Relaxed structures from a DFT study of O at the Σ5 (001) twist grain boundary in bcc Mo

They can include metastable forms and reference structures, such as a clean host or a free molecule. Learned potentials proposed many of the starting structures, and made any amorphous part.

A periodic cell (Mo164O), relaxed in r2SCAN with the first 32 atoms held:
165
Lattice="9.9636 0 0 0 9.9636 0 -1.9842 1.9842 26.1971" pbc="T T T"
Mo 8.542 0.077 0
Mo 5.398 1.915 0
Mo 3.56 5.059 0
Mo 0.416 6.897 0
Mo 2.547 2.244 0.391
Mo 6.412 4.729 0.389
Mo 7.529 7.226 0.391
Mo 1.431 9.711 0.389
Mo 3.637 0.346 1.726
Mo 0.344 1.646 1.73
Mo 8.619 5.328 1.726
Mo 5.326 6.629 1.73
Mo 7.367 2.426 1.924
Mo 4.48 3.487 1.946
Mo 1.596 4.55 1.923
Mo 2.384 7.408 1.924
Mo 9.462 8.469 1.946
Mo 6.578 9.532 1.923
Mo 4.986 2.981 24.251
Mo 1.066 5.079 24.274
Mo 3.925 5.868 24.273
Mo 0.004 7.963 24.251
Mo 6.049 10.062 24.274
Mo -1.057 10.85 24.273
Mo 1.845 2.138 24.471
Mo -1.837 3.827 24.467
Mo 6.827 7.12 24.471
Mo 3.145 8.81 24.467
Mo 6.228 4.914 25.808
Mo -1.239 6.03 25.807
Mo 1.246 9.896 25.808
Mo 3.743 11.012 25.807
Mo 8.49 0.494 3.412
Mo 5.46 1.494 3.404
Mo 2.487 2.45 3.392
Mo 9.467 3.486 3.402
Mo 6.482 4.518 3.392
Mo 3.509 5.474 3.411
Mo 0.476 6.476 3.405
Mo 7.466 7.432 3.395
Mo 4.483 8.466 3.4
Mo 1.5 9.503 3.38
Mo 3.49 0.486 4.937
Mo 0.494 1.502 4.935
Mo 8.471 5.464 4.94
Mo 5.48 6.482 4.94
Mo 7.469 2.485 4.98
Mo 4.488 3.484 4.998
Mo 1.5 4.477 4.985
Mo 2.492 7.465 4.976
Mo 9.465 8.461 4.994
Mo 6.481 9.461 4.986
Mo 5.484 1.49 6.531
Mo 2.495 2.486 6.541
Mo -0.494 3.485 6.539
Mo 6.478 4.481 6.535
Mo 3.498 5.463 6.549
Mo 0.501 6.469 6.529
Mo 7.473 7.462 6.549
Mo 4.493 8.46 6.528
Mo 1.496 9.466 6.486
Mo 8.475 10.451 6.549
Mo 0.497 1.489 8.078
Mo 7.485 2.486 8.098
Mo 1.498 4.476 8.147
Mo 8.459 5.479 8.089
Mo 5.483 6.466 8.085
Mo 2.503 7.456 8.092
Mo -0.498 8.447 8.141
Mo 3.493 10.459 8.09
Mo 4.492 3.469 8.154
Mo 6.483 9.463 8.152
Mo 1.479 9.455 9.488
Mo 5.498 1.489 9.641
Mo 0.502 6.451 9.635
Mo 4.518 8.447 9.646
Mo 2.517 2.518 9.703
Mo -0.465 3.459 9.686
Mo 6.473 4.479 9.665
Mo 3.489 5.418 9.712
Mo 7.505 7.515 9.732
Mo 8.465 10.403 9.716
Mo 0.505 1.498 11.147
Mo 5.484 6.453 11.137
Mo 7.578 2.552 11.169
Mo 8.375 5.4 11.175
Mo 2.626 7.489 11.187
Mo 3.396 10.356 11.211
Mo 4.693 3.247 11.4
Mo 1.296 4.675 11.396
Mo 6.203 9.663 11.408
Mo -0.227 8.183 11.462
O 1.616 9.349 11.566
Mo 2.395 2.763 12.693
Mo 3.581 5.169 12.683
Mo 7.409 7.757 12.659
Mo 8.461 10.204 12.665
Mo -0.427 3.035 13.101
Mo 6.38 4.96 13.138
Mo 4.682 7.912 13.219
Mo 6.733 2.073 13.485
Mo -0.774 5.941 13.485
Mo 1.809 6.982 13.528
Mo 1.111 10.077 13.483
Mo 4.18 10.918 13.489
Mo 4.841 3.126 14.847
Mo 1.13 4.851 14.834
Mo 6.091 9.847 14.834
Mo -0.112 8.106 14.858
Mo 7.972 3.999 15.04
Mo 4.048 6.061 15.036
Mo 6.927 6.899 15.032
Mo 2.978 8.982 15.008
Mo -0.984 11.057 15.047
Mo 1.944 1.955 15.083
Mo 6.931 2 16.508
Mo -0.019 3.017 16.529
Mo 2.99 4.001 16.528
Mo 5.986 4.976 16.518
Mo -0.963 5.991 16.514
Mo 1.957 6.99 16.52
Mo 4.973 7.998 16.519
Mo 7.963 8.977 16.509
Mo 4.012 10.963 16.521
Mo 0.99 9.961 16.574
Mo 1.991 1.998 18.119
Mo 4.973 2.998 18.059
Mo 7.967 3.994 18.109
Mo 1.003 4.992 18.063
Mo 3.987 5.987 18.098
Mo 6.97 6.979 18.1
Mo -0.016 7.98 18.064
Mo 2.987 8.972 18.105
Mo 5.984 9.968 18.06
Mo -1 10.97 18.1
Mo 6.969 1.997 19.651
Mo -0.002 2.994 19.662
Mo 2.989 3.987 19.66
Mo 5.983 4.984 19.662
Mo -0.996 5.983 19.661
Mo 1.99 6.981 19.652
Mo 4.982 7.976 19.661
Mo 7.969 8.967 19.651
Mo 1 9.963 19.681
Mo 3.986 10.963 19.66
Mo 4.984 2.99 21.203
Mo 0.997 4.987 21.211
Mo 3.987 5.975 21.216
Mo 0 7.971 21.205
Mo 5.98 9.969 21.21
Mo -0.998 10.958 21.218
Mo 1.985 1.994 21.262
Mo 7.982 3.984 21.26
Mo 6.966 6.976 21.255
Mo 3.002 8.963 21.26
Mo 6.975 2.01 22.786
Mo 0.003 2.985 22.795
Mo 2.995 3.96 22.792
Mo 6.02 4.983 22.805
Mo -1.031 5.969 22.803
Mo 1.993 6.991 22.785
Mo 4.985 7.968 22.794
Mo 7.977 8.941 22.789
Mo 1.039 9.964 22.809
Mo 3.951 10.95 22.802

A periodic cell (Mo164O), relaxed in r2SCAN with the first 32 atoms held:
165
Lattice="9.9636 0 0 0 9.9636 0 -1.9842 1.9842 26.1971" pbc="T T T"
Mo 8.542 0.077 0
Mo 5.398 1.915 0
Mo 3.56 5.059 0
Mo 0.416 6.897 0
Mo 2.547 2.244 0.391
Mo 6.412 4.729 0.389
Mo 7.529 7.226 0.391
Mo 1.431 9.711 0.389
Mo 3.637 0.346 1.726
Mo 0.344 1.646 1.73
Mo 8.619 5.328 1.726
Mo 5.326 6.629 1.73
Mo 7.367 2.426 1.924
Mo 4.48 3.487 1.946
Mo 1.596 4.55 1.923
Mo 2.384 7.408 1.924
Mo 9.462 8.469 1.946
Mo 6.578 9.532 1.923
Mo 4.986 2.981 24.251
Mo 1.066 5.079 24.274
Mo 3.925 5.868 24.273
Mo 0.004 7.963 24.251
Mo 6.049 10.062 24.274
Mo -1.057 10.85 24.273
Mo 1.845 2.138 24.471
Mo -1.837 3.827 24.467
Mo 6.827 7.12 24.471
Mo 3.145 8.81 24.467
Mo 6.228 4.914 25.808
Mo -1.239 6.03 25.807
Mo 1.246 9.896 25.808
Mo 3.743 11.012 25.807
Mo 8.486 0.495 3.415
Mo 5.455 1.496 3.405
Mo 2.482 2.451 3.395
Mo 9.463 3.486 3.404
Mo 6.479 4.521 3.389
Mo 3.506 5.477 3.413
Mo 0.474 6.479 3.41
Mo 7.465 7.433 3.397
Mo 4.48 8.468 3.402
Mo 1.494 9.504 3.393
Mo 3.484 0.486 4.941
Mo 0.492 1.504 4.939
Mo 8.466 5.47 4.942
Mo 5.473 6.486 4.935
Mo 7.466 2.489 4.984
Mo 4.479 3.485 4.989
Mo 1.492 4.481 4.988
Mo 2.483 7.47 4.982
Mo 9.465 8.469 4.996
Mo 6.479 9.462 4.983
Mo 5.472 1.494 6.527
Mo 2.485 2.487 6.54
Mo 9.466 3.486 6.539
Mo 6.471 4.487 6.529
Mo 3.482 5.475 6.544
Mo 0.491 6.475 6.546
Mo 7.473 7.471 6.543
Mo 4.482 8.466 6.536
Mo 1.484 9.466 6.538
Mo 8.467 10.459 6.55
Mo 0.489 1.495 8.092
Mo 7.465 2.485 8.116
Mo 4.476 3.483 8.13
Mo 1.486 4.497 8.139
Mo 8.457 5.476 8.098
Mo 5.473 6.477 8.083
Mo 2.491 7.472 8.106
Mo -0.5 8.45 8.141
Mo 6.473 9.464 8.133
Mo 3.479 10.462 8.095
Mo 5.47 1.492 9.595
Mo 2.489 2.531 9.687
Mo -0.489 3.478 9.687
Mo 6.452 4.49 9.659
Mo 3.474 5.448 9.692
Mo 0.494 6.475 9.677
Mo 7.479 7.505 9.698
Mo 4.503 8.46 9.674
Mo 1.483 9.476 9.692
Mo 8.463 10.415 9.694
Mo 5.481 6.47 11.145
Mo 0.482 1.501 11.156
Mo 7.54 2.531 11.21
Mo 8.361 5.391 11.175
Mo 2.596 7.544 11.175
Mo 3.357 10.389 11.182
Mo 4.587 3.402 11.322
Mo 6.34 9.55 11.348
Mo 1.341 4.642 11.362
Mo -0.336 8.299 11.364
O 5.599 1.575 11.799
Mo 2.409 2.747 12.701
Mo 3.525 5.25 12.718
Mo 7.45 7.692 12.711
Mo 8.567 10.18 12.717
Mo -0.457 3.085 13.037
Mo 6.365 4.944 13.144
Mo 4.631 7.991 13.144
Mo 1.414 9.896 13.095
Mo -0.734 5.888 13.493
Mo 1.757 7.053 13.493
Mo 4.213 10.921 13.549
Mo 6.789 2.032 13.608
Mo 1.167 4.823 14.824
Mo -0.144 8.11 14.836
Mo 4.837 3.169 14.86
Mo 6.133 9.772 14.859
Mo 1.941 1.894 15.024
Mo 4.056 6.091 15.04
Mo 6.927 6.857 15.04
Mo 3.016 8.977 15.033
Mo -0.918 11.045 15.038
Mo 7.968 3.976 15.053
Mo 6.948 1.982 16.535
Mo 0.005 3.006 16.517
Mo 2.994 3.989 16.525
Mo 5.99 4.963 16.54
Mo -0.947 5.978 16.507
Mo 1.963 6.97 16.501
Mo 4.989 7.986 16.532
Mo 7.986 8.958 16.523
Mo 1.014 9.94 16.517
Mo 4.034 10.964 16.517
Mo 2.002 1.986 18.101
Mo 4.979 2.99 18.055
Mo 7.984 3.979 18.111
Mo 1.013 4.979 18.053
Mo 3.992 5.982 18.1
Mo 6.986 6.961 18.109
Mo 0.001 7.967 18.05
Mo 2.996 8.965 18.103
Mo 5.997 9.956 18.059
Mo -0.982 10.955 18.098
Mo 1.997 6.974 19.646
Mo 6.98 1.99 19.654
Mo 0.008 2.986 19.657
Mo 2.996 3.98 19.654
Mo 5.989 4.974 19.668
Mo -0.986 5.973 19.656
Mo 4.989 7.969 19.662
Mo 7.98 8.959 19.654
Mo 1.009 9.957 19.662
Mo 3.993 10.956 19.657
Mo 4.988 2.985 21.202
Mo 1.004 4.981 21.207
Mo 3.992 5.97 21.217
Mo 0.008 7.966 21.2
Mo 5.986 9.963 21.209
Mo -0.989 10.951 21.218
Mo 1.99 1.988 21.256
Mo 7.99 3.977 21.26
Mo 6.973 6.97 21.259
Mo 3.006 8.959 21.257
Mo 6.978 2.007 22.785
Mo 0.007 2.983 22.793
Mo 2.998 3.958 22.788
Mo 6.024 4.981 22.806
Mo -1.027 5.968 22.801
Mo 1.996 6.989 22.784
Mo 4.987 7.965 22.795
Mo 7.98 8.94 22.788
Mo 1.041 9.963 22.804
Mo 3.954 10.948 22.801

A periodic cell (Mo164O), relaxed in r2SCAN with the first 32 atoms held:
165
Lattice="9.9636 0 0 0 9.9636 0 -1.9842 1.9842 26.1971" pbc="T T T"
Mo 8.542 0.077 0
Mo 5.398 1.915 0
Mo 3.56 5.059 0
Mo 0.416 6.897 0
Mo 2.547 2.244 0.391
Mo 6.412 4.729 0.389
Mo 7.529 7.226 0.391
Mo 1.431 9.711 0.389
Mo 3.637 0.346 1.726
Mo 0.344 1.646 1.73
Mo 8.619 5.328 1.726
Mo 5.326 6.629 1.73
Mo 7.367 2.426 1.924
Mo 4.48 3.487 1.946
Mo 1.596 4.55 1.923
Mo 2.384 7.408 1.924
Mo 9.462 8.469 1.946
Mo 6.578 9.532 1.923
Mo 4.986 2.981 24.251
Mo 1.066 5.079 24.274
Mo 3.925 5.868 24.273
Mo 0.004 7.963 24.251
Mo 6.049 10.062 24.274
Mo -1.057 10.85 24.273
Mo 1.845 2.138 24.471
Mo -1.837 3.827 24.467
Mo 6.827 7.12 24.471
Mo 3.145 8.81 24.467
Mo 6.228 4.914 25.808
Mo -1.239 6.03 25.807
Mo 1.246 9.896 25.808
Mo 3.743 11.012 25.807
Mo 8.488 0.493 3.409
Mo 5.454 1.495 3.405
Mo 2.481 2.45 3.395
Mo 9.461 3.484 3.403
Mo 6.477 4.52 3.39
Mo 3.504 5.473 3.413
Mo 0.473 6.477 3.409
Mo 7.464 7.431 3.392
Mo 4.478 8.464 3.401
Mo 1.496 9.501 3.39
Mo 3.483 0.483 4.936
Mo 0.492 1.5 4.935
Mo 8.466 5.464 4.934
Mo 5.471 6.481 4.934
Mo 7.465 2.485 4.976
Mo 4.479 3.482 4.991
Mo 1.494 4.478 4.989
Mo 2.481 7.466 4.975
Mo 9.463 8.463 4.993
Mo 6.477 9.459 4.967
Mo 5.468 1.488 6.533
Mo 2.481 2.482 6.54
Mo 9.463 3.482 6.535
Mo 6.469 4.478 6.526
Mo 3.482 5.464 6.545
Mo 0.494 6.468 6.54
Mo 7.469 7.46 6.527
Mo 4.478 8.457 6.528
Mo 1.486 9.46 6.529
Mo 8.468 10.451 6.537
Mo 0.495 1.49 8.085
Mo 7.471 2.481 8.095
Mo 4.477 3.465 8.141
Mo 1.488 4.481 8.146
Mo 8.461 5.468 8.09
Mo 5.47 6.462 8.076
Mo 2.481 7.457 8.095
Mo -0.502 8.449 8.142
Mo 6.469 9.458 8.077
Mo 3.474 10.448 8.086
Mo 5.473 1.476 9.653
Mo 2.491 2.519 9.692
Mo -0.481 3.478 9.664
Mo 6.447 4.477 9.657
Mo 3.47 5.426 9.69
Mo 0.493 6.467 9.675
Mo 7.468 7.495 9.66
Mo 4.487 8.451 9.651
Mo 1.465 9.456 9.668
Mo 8.447 10.408 9.673
Mo 0.468 1.479 11.141
Mo 5.467 6.451 11.129
Mo 6.354 9.534 11.135
Mo 7.585 2.592 11.157
Mo 8.361 5.406 11.163
Mo 2.594 7.525 11.165
Mo 3.348 10.388 11.17
Mo 4.646 3.321 11.358
Mo 1.319 4.64 11.374
Mo -0.336 8.325 11.376
Mo 2.431 2.738 12.681
Mo 3.545 5.211 12.705
Mo 7.462 7.651 12.686
Mo 8.491 10.229 12.685
Mo 6.389 4.936 13.097
Mo 1.358 9.942 13.149
O 6.279 10.209 13.092
Mo -0.349 3.008 13.165
Mo 4.608 7.912 13.152
Mo 4.241 10.88 13.427
Mo 6.782 2.211 13.503
Mo -0.745 5.92 13.486
Mo 1.76 7.059 13.481
Mo 4.816 3.151 14.843
Mo 1.157 4.85 14.83
Mo -0.136 8.12 14.837
Mo 1.958 1.895 15.016
Mo 4.052 6.087 15.021
Mo 6.919 6.895 15.029
Mo 3.007 8.979 15.017
Mo -0.907 11.084 15.034
Mo 7.998 4.016 15.058
Mo 6.098 9.87 15.087
Mo 6.955 2.004 16.519
Mo 0.012 3.018 16.527
Mo 2.996 3.989 16.521
Mo 5.987 4.977 16.528
Mo -0.945 5.998 16.514
Mo 1.966 6.977 16.505
Mo 7.979 8.975 16.539
Mo 1.017 9.948 16.524
Mo 4.035 10.961 16.516
Mo 4.981 7.989 16.552
Mo 2 1.992 18.103
Mo 4.981 2.996 18.057
Mo 7.984 3.996 18.116
Mo 1.014 4.987 18.054
Mo 3.99 5.979 18.102
Mo 6.984 6.975 18.112
Mo 0.004 7.977 18.056
Mo 2.997 8.97 18.107
Mo 5.993 9.969 18.125
Mo -0.984 10.972 18.104
Mo 1.994 6.979 19.647
Mo 6.983 2.001 19.658
Mo 0.013 2.994 19.66
Mo 2.997 3.988 19.654
Mo 5.989 4.981 19.669
Mo -0.988 5.977 19.66
Mo 4.985 7.974 19.671
Mo 7.982 8.964 19.663
Mo 1.009 9.962 19.669
Mo 3.99 10.966 19.663
Mo 4.989 2.99 21.204
Mo 1.004 4.986 21.208
Mo 3.992 5.972 21.222
Mo 0.011 7.972 21.205
Mo 5.986 9.969 21.229
Mo -0.989 10.957 21.221
Mo 1.99 1.992 21.26
Mo 7.988 3.983 21.264
Mo 6.973 6.974 21.262
Mo 3.008 8.963 21.261
Mo 6.979 2.012 22.789
Mo 0.007 2.985 22.792
Mo 2.998 3.96 22.788
Mo 6.023 4.984 22.808
Mo -1.028 5.968 22.802
Mo 1.995 6.99 22.784
Mo 4.987 7.966 22.798
Mo 7.981 8.942 22.792
Mo 1.041 9.964 22.807
Mo 3.952 10.951 22.804

A periodic cell (Mo164O), relaxed in r2SCAN with the first 32 atoms held:
165
Lattice="9.9636 0 0 0 9.9636 0 -1.9842 1.9842 26.1971" pbc="T T T"
Mo 8.542 0.077 0
Mo 5.398 1.915 0
Mo 3.56 5.059 0
Mo 0.416 6.897 0
Mo 2.547 2.244 0.391
Mo 6.412 4.729 0.389
Mo 7.529 7.226 0.391
Mo 1.431 9.711 0.389
Mo 3.637 0.346 1.726
Mo 0.344 1.646 1.73
Mo 8.619 5.328 1.726
Mo 5.326 6.629 1.73
Mo 7.367 2.426 1.924
Mo 4.48 3.487 1.946
Mo 1.596 4.55 1.923
Mo 2.384 7.408 1.924
Mo 9.462 8.469 1.946
Mo 6.578 9.532 1.923
Mo 4.986 2.981 24.251
Mo 1.066 5.079 24.274
Mo 3.925 5.868 24.273
Mo 0.004 7.963 24.251
Mo 6.049 10.062 24.274
Mo -1.057 10.85 24.273
Mo 1.845 2.138 24.471
Mo -1.837 3.827 24.467
Mo 6.827 7.12 24.471
Mo 3.145 8.81 24.467
Mo 6.228 4.914 25.808
Mo -1.239 6.03 25.807
Mo 1.246 9.896 25.808
Mo 3.743 11.012 25.807
Mo 8.491 0.492 3.411
Mo 5.458 1.494 3.404
Mo 2.484 2.45 3.395
Mo 9.465 3.484 3.4
Mo 6.482 4.521 3.379
Mo 3.508 5.476 3.412
Mo 0.478 6.475 3.404
Mo 7.469 7.432 3.392
Mo 4.485 8.468 3.402
Mo 1.5 9.5 3.393
Mo 3.489 0.481 4.94
Mo 0.499 1.499 4.94
Mo 8.472 5.468 4.936
Mo 5.476 6.484 4.935
Mo 7.473 2.483 4.976
Mo 4.484 3.479 4.993
Mo 1.5 4.479 4.986
Mo 2.488 7.466 4.98
Mo 9.47 8.466 4.998
Mo 6.482 9.458 4.985
Mo 5.483 1.486 6.529
Mo 2.491 2.479 6.549
Mo -0.489 3.477 6.528
Mo 6.478 4.483 6.486
Mo 3.493 5.468 6.549
Mo 0.503 6.471 6.531
Mo 7.476 7.466 6.541
Mo 4.488 8.465 6.539
Mo 1.496 9.461 6.535
Mo 8.48 10.444 6.549
Mo 0.501 1.483 8.085
Mo 7.485 2.473 8.092
Mo 4.484 3.463 8.141
Mo 8.475 5.475 8.09
Mo 5.479 6.469 8.078
Mo 2.504 7.466 8.098
Mo 6.48 9.457 8.146
Mo 3.478 10.459 8.089
Mo 1.501 4.48 8.152
Mo -0.49 8.449 8.154
Mo 6.461 4.471 9.488
Mo 5.485 1.467 9.635
Mo -0.464 3.463 9.646
Mo 0.516 6.469 9.641
Mo 2.524 2.532 9.732
Mo 3.484 5.418 9.716
Mo 7.499 7.498 9.703
Mo 4.518 8.439 9.686
Mo 1.491 9.459 9.665
Mo 8.471 10.398 9.712
Mo 0.503 1.47 11.137
Mo 5.486 6.478 11.147
Mo 7.61 2.505 11.187
Mo 8.378 5.372 11.211
Mo 2.597 7.533 11.169
Mo 3.393 10.381 11.174
Mo 1.22 4.681 11.409
Mo -0.289 8.226 11.4
Mo 6.279 9.655 11.396
Mo 4.758 3.197 11.463
O 6.6 4.366 11.566
Mo 2.427 2.774 12.658
Mo 3.48 5.22 12.665
Mo 7.376 7.743 12.693
Mo 8.563 10.149 12.683
Mo 4.554 8.017 13.1
Mo 1.4 9.939 13.137
Mo -0.299 2.929 13.218
Mo 6.791 1.999 13.528
Mo 6.093 5.094 13.483
Mo -0.802 5.935 13.49
Mo 1.751 7.053 13.485
Mo 4.208 10.922 13.485
Mo 1.109 4.864 14.834
Mo -0.141 8.107 14.847
Mo 6.112 9.832 14.834
Mo 4.87 3.123 14.858
Mo 1.945 1.915 15.031
Mo 7.96 3.999 15.009
Mo 3.998 6.074 15.046
Mo 2.991 8.979 15.04
Mo -0.934 11.042 15.036
Mo 6.925 6.935 15.083
Mo 6.939 2.007 16.52
Mo -0.009 3.015 16.52
Mo 2.981 3.994 16.508
Mo -0.969 5.98 16.521
Mo 1.949 6.981 16.507
Mo 4.963 7.997 16.529
Mo 7.972 8.982 16.528
Mo 1.004 9.956 16.518
Mo 4.019 10.972 16.514
Mo 5.972 4.978 16.574
Mo 1.988 1.996 18.1
Mo 4.966 2.997 18.064
Mo 7.969 3.989 18.105
Mo 1.003 4.985 18.06
Mo 3.982 5.987 18.1
Mo 6.973 6.979 18.119
Mo -0.009 7.979 18.059
Mo 2.986 8.975 18.109
Mo 5.985 9.973 18.063
Mo -0.995 10.968 18.098
Mo 6.972 1.998 19.652
Mo 0 2.993 19.66
Mo 2.988 3.985 19.651
Mo 5.981 4.981 19.681
Mo -0.996 5.981 19.66
Mo 1.987 6.979 19.652
Mo 4.98 7.975 19.662
Mo 7.971 8.968 19.66
Mo 1.001 9.965 19.662
Mo 3.986 10.964 19.661
Mo 4.982 2.989 21.205
Mo 0.998 4.987 21.21
Mo 3.984 5.976 21.218
Mo 0.002 7.972 21.203
Mo 5.979 9.969 21.211
Mo -0.995 10.956 21.216
Mo 1.985 1.994 21.255
Mo 7.984 3.981 21.26
Mo 6.967 6.976 21.262
Mo 3.001 8.965 21.26
Mo 6.975 2.009 22.785
Mo 0.003 2.986 22.794
Mo 2.995 3.959 22.789
Mo 6.02 4.983 22.809
Mo -1.031 5.968 22.802
Mo 1.993 6.992 22.786
Mo 4.985 7.967 22.795
Mo 7.977 8.942 22.792
Mo 1.038 9.965 22.804
Mo 3.95 10.951 22.803

A periodic cell (Mo164O), relaxed in r2SCAN with the first 32 atoms held:
165
Lattice="9.9636 0 0 0 9.9636 0 -1.9842 1.9842 26.1971" pbc="T T T"
Mo 8.542 0.077 0
Mo 5.398 1.915 0
Mo 3.56 5.059 0
Mo 0.416 6.897 0
Mo 2.547 2.244 0.391
Mo 6.412 4.729 0.389
Mo 7.529 7.226 0.391
Mo 1.431 9.711 0.389
Mo 3.637 0.346 1.726
Mo 0.344 1.646 1.73
Mo 8.619 5.328 1.726
Mo 5.326 6.629 1.73
Mo 7.367 2.426 1.924
Mo 4.48 3.487 1.946
Mo 1.596 4.55 1.923
Mo 2.384 7.408 1.924
Mo 9.462 8.469 1.946
Mo 6.578 9.532 1.923
Mo 4.986 2.981 24.251
Mo 1.066 5.079 24.274
Mo 3.925 5.868 24.273
Mo 0.004 7.963 24.251
Mo 6.049 10.062 24.274
Mo -1.057 10.85 24.273
Mo 1.845 2.138 24.471
Mo -1.837 3.827 24.467
Mo 6.827 7.12 24.471
Mo 3.145 8.81 24.467
Mo 6.228 4.914 25.808
Mo -1.239 6.03 25.807
Mo 1.246 9.896 25.808
Mo 3.743 11.012 25.807
Mo 8.488 0.497 3.413
Mo 5.455 1.498 3.404
Mo 2.481 2.458 3.392
Mo 9.462 3.489 3.404
Mo 6.476 4.521 3.391
Mo 3.505 5.479 3.411
Mo 0.471 6.48 3.404
Mo 7.464 7.435 3.393
Mo 4.481 8.471 3.391
Mo 1.496 9.506 3.388
Mo 3.481 0.494 4.935
Mo 0.489 1.508 4.94
Mo 8.468 5.474 4.939
Mo 5.476 6.488 4.934
Mo 7.466 2.495 4.979
Mo 4.482 3.491 4.993
Mo 1.495 4.483 4.991
Mo 2.483 7.474 4.977
Mo 9.464 8.47 4.995
Mo 6.479 9.469 4.986
Mo 5.468 1.501 6.529
Mo 2.48 2.505 6.539
Mo 9.462 3.493 6.539
Mo 6.471 4.487 6.534
Mo 3.485 5.481 6.548
Mo 0.487 6.481 6.531
Mo 7.468 7.478 6.541
Mo 4.48 8.472 6.492
Mo 1.484 9.478 6.523
Mo 8.469 0.503 6.556
Mo 0.49 1.506 8.084
Mo 7.48 2.491 8.095
Mo 4.48 3.492 8.148
Mo 8.454 5.485 8.091
Mo 5.477 6.483 8.075
Mo 2.482 7.474 8.099
Mo 6.477 9.485 8.139
Mo 3.471 10.477 8.086
Mo 1.487 4.5 8.153
Mo -0.505 8.469 8.155
Mo 4.501 8.479 9.496
Mo 5.473 1.52 9.633
Mo 0.481 6.484 9.641
Mo 1.461 9.489 9.641
Mo 2.487 2.554 9.706
Mo -0.495 3.49 9.669
Mo 6.443 4.511 9.679
Mo 3.461 5.455 9.706
Mo 7.476 7.53 9.712
Mo 8.435 10.417 9.736
Mo 0.492 1.521 11.138
Mo 5.479 6.462 11.143
Mo 7.562 2.567 11.171
Mo 8.366 5.413 11.171
Mo 2.586 7.581 11.215
Mo 3.345 10.449 11.188
Mo 4.681 3.294 11.391
Mo 1.288 4.726 11.402
Mo -0.227 8.272 11.406
Mo 6.204 9.746 11.461
O 4.35 8.611 11.573
Mo 2.396 2.802 12.68
Mo 3.59 5.206 12.695
Mo 7.478 7.726 12.661
Mo 8.53 10.177 12.659
Mo -0.406 3.015 13.13
Mo 6.416 4.929 13.105
Mo 1.297 10.023 13.223
Mo 6.756 2.028 13.484
Mo -0.745 5.898 13.486
Mo 1.804 7.015 13.487
Mo 4.871 7.855 13.476
Mo 4.173 10.953 13.531
Mo 4.854 3.115 14.837
Mo 1.145 4.837 14.842
Mo -0.106 8.084 14.838
Mo 6.095 9.822 14.854
Mo 1.937 1.905 15.035
Mo 7.976 3.97 15.042
Mo 6.969 6.872 15.047
Mo 3.006 8.949 15.008
Mo -0.944 11.029 15.032
Mo 4.042 6.012 15.082
Mo 6.947 1.974 16.509
Mo -0.001 2.99 16.512
Mo 2.994 3.965 16.528
Mo 6.003 4.95 16.534
Mo -0.946 5.967 16.512
Mo 1.971 6.967 16.517
Mo 7.985 8.952 16.509
Mo 1.011 9.932 16.524
Mo 4.027 10.94 16.525
Mo 4.994 7.969 16.568
Mo 2 1.975 18.105
Mo 4.981 2.974 18.058
Mo 7.981 3.968 18.109
Mo 1.01 4.969 18.061
Mo 3.995 5.965 18.111
Mo 6.986 6.956 18.108
Mo -0.002 7.962 18.057
Mo 2.998 8.954 18.104
Mo 5.999 9.95 18.066
Mo -0.983 10.948 18.093
Mo 6.978 1.982 19.652
Mo 0.005 2.978 19.655
Mo 2.996 3.969 19.66
Mo 5.99 4.967 19.667
Mo -0.987 5.967 19.66
Mo 1.996 6.965 19.651
Mo 4.988 7.962 19.675
Mo 7.979 8.952 19.651
Mo 1.006 9.95 19.666
Mo 3.992 10.947 19.661
Mo 4.989 2.979 21.203
Mo 1.002 4.976 21.21
Mo 3.991 5.963 21.221
Mo 0.005 7.961 21.203
Mo 5.986 9.959 21.212
Mo -0.989 10.945 21.215
Mo 1.99 1.984 21.257
Mo 7.989 3.971 21.259
Mo 6.973 6.964 21.259
Mo 3.005 8.955 21.259
Mo 6.978 2.005 22.785
Mo 0.005 2.981 22.793
Mo 2.997 3.955 22.791
Mo 6.023 4.978 22.806
Mo -1.027 5.964 22.804
Mo 1.995 6.987 22.785
Mo 4.987 7.963 22.798
Mo 7.979 8.938 22.79
Mo 1.04 9.96 22.806
Mo 3.953 10.946 22.802
